Relaxed point defects in NiPt2Si3 (P212121)

Each is one defect in a periodic cell, named by the atoms that it adds and removes. Nearby atoms may have rearranged, and its site needn't be the most stable one. Unless it was free, the lattice is the bulk crystal's, which may come from another functional.

One interstitial H atom (HNi8Pt16Si24), relaxed in r2SCAN with the lattice free:
49
Lattice="-5.4458 0.0286 5.8707 -5.4028 -10.6042 -0.0108 21.7186 21.1522 0.0415" pbc="T T T"
Pt 0.09 -2.65 0.329
Ni 5.441 0.854 0.338
Pt 5.487 4.37 0.272
Pt 10.954 7.932 0.33
Ni 16.309 11.385 0.322
Pt 16.344 14.946 0.285
Si 3.69 2.688 0.913
Si 9.228 6.065 0.94
Si 14.544 13.262 0.927
Si -1.613 -4.583 0.986
Si 9.081 9.681 1.032
Si 19.91 20.219 1.053
Si -3.574 -6.217 1.823
Si 7.29 4.359 1.83
Si 1.681 0.845 1.88
Si 7.248 8.004 1.961
Si 12.568 11.364 1.954
Si 18.072 18.557 2.022
Pt -5.41 -7.945 2.513
Pt 5.451 2.618 2.548
Pt -0.01 -0.899 2.579
Ni 5.49 6.125 2.574
Pt 10.844 9.634 2.639
Ni 16.352 16.655 2.561
Pt -2.656 -4.449 3.213
Ni -2.724 -0.854 3.235
Pt 8.218 6.123 3.2
Ni 8.085 9.852 3.205
Pt 2.727 2.595 3.268
Pt 13.579 13.181 3.287
Si -6.404 -6.144 3.865
Si -0.922 0.886 3.946
Si 4.466 4.437 3.883
Si 4.533 7.84 3.853
Si 15.458 18.324 3.891
Si 9.946 11.429 3.995
H 7.672 8.779 4.298
Si -4.449 -4.439 4.772
Si 6.396 6.138 4.773
Si -4.411 -0.82 4.855
Si 0.966 2.556 4.89
Si 6.335 9.853 4.875
Si 11.818 13.121 4.913
Ni -8.1 -6.18 5.485
Pt -2.635 -2.7 5.467
Pt -2.704 0.88 5.522
Ni 2.768 4.404 5.498
Pt 8.13 11.448 5.561
Pt 13.673 18.308 5.565
